Relaxed point defects in ZrSi (Cmcm)

Each is one defect in a periodic cell, named by the atoms that it adds and removes. Nearby atoms may have rearranged, and its site needn't be the most stable one. Unless it was free, the lattice is the bulk crystal's, which may come from another functional.

One interstitial Al atom (AlSi32Zr32), relaxed in r2SCAN with the lattice free:
65
Lattice="7.609 0 7.6043 -7.609 -9.9231 0 -15.218 -19.8462 -15.2087" pbc="T T T"
Si -19.02 -25.597 -14.282
Zr -17.112 -23.392 -14.266
Zr -15.204 -21.313 -12.362
Si -13.309 -19.115 -12.407
Si -15.271 -25.633 -10.468
Zr -13.54 -23.484 -10.468
Zr -17.139 -23.404 -10.468
Si -13.308 -20.649 -10.468
Zr -11.411 -18.493 -10.468
Si -11.411 -15.705 -10.468
Zr -15.204 -21.313 -8.573
Zr -9.527 -16.362 -8.552
Si -15.275 -24.071 -8.538
Si -13.309 -19.115 -8.528
Si -9.514 -19.115 -8.528
Zr -11.411 -21.235 -8.166
Zr -13.32 -23.392 -6.662
Zr -7.607 -18.418 -6.666
Si -11.411 -15.674 -6.653
Si -7.607 -15.682 -6.665
Zr -9.503 -13.469 -6.669
Si -13.398 -20.624 -6.583
Si -9.425 -20.624 -6.583
Zr -11.411 -18.423 -6.625
Si -11.411 -24.066 -4.771
Zr -5.687 -16.362 -4.779
Zr -9.503 -16.314 -4.754
Si -7.548 -14.148 -4.793
Zr -7.619 -11.39 -4.758
Zr -11.411 -21.296 -4.735
Si -9.493 -19.074 -4.735
Si -5.721 -9.151 -4.735
Si -9.49 -20.645 -2.863
Zr -7.568 -18.448 -2.863
Si -7.552 -15.71 -2.863
Zr -9.283 -13.561 -2.863
Zr -5.684 -13.481 -2.863
Si -5.724 -10.722 -2.863
Zr -3.803 -8.504 -2.863
Si -3.803 -5.746 -2.863
Si -3.802 -14.143 -0.956
Zr -7.619 -11.39 -0.969
Zr -3.802 -11.373 -0.991
Si -5.721 -9.151 -0.991
Si -1.884 -9.151 -0.991
Zr -1.894 -6.391 -0.973
Zr -5.687 -16.362 -0.948
Si -7.548 -14.148 -0.934
Zr -5.711 -13.469 0.935
Si -5.789 -10.701 0.856
Si -1.816 -10.701 0.856
Zr -3.803 -8.5 0.898
Zr 0.002 -8.495 0.939
Si 0.002 -5.759 0.939
Zr -3.802 -11.312 2.44
Si -1.905 -9.192 2.802
Zr -1.918 -6.439 2.825
Si -0.057 -4.224 2.811
Si -3.802 -14.089 2.86
Zr 1.898 -6.391 2.851
Si -1.906 -10.726 4.741
Zr -0.037 -8.525 4.741
Al 3.806 -2.289 4.741
Zr 1.898 -6.391 6.631
Si 3.806 -4.166 6.622
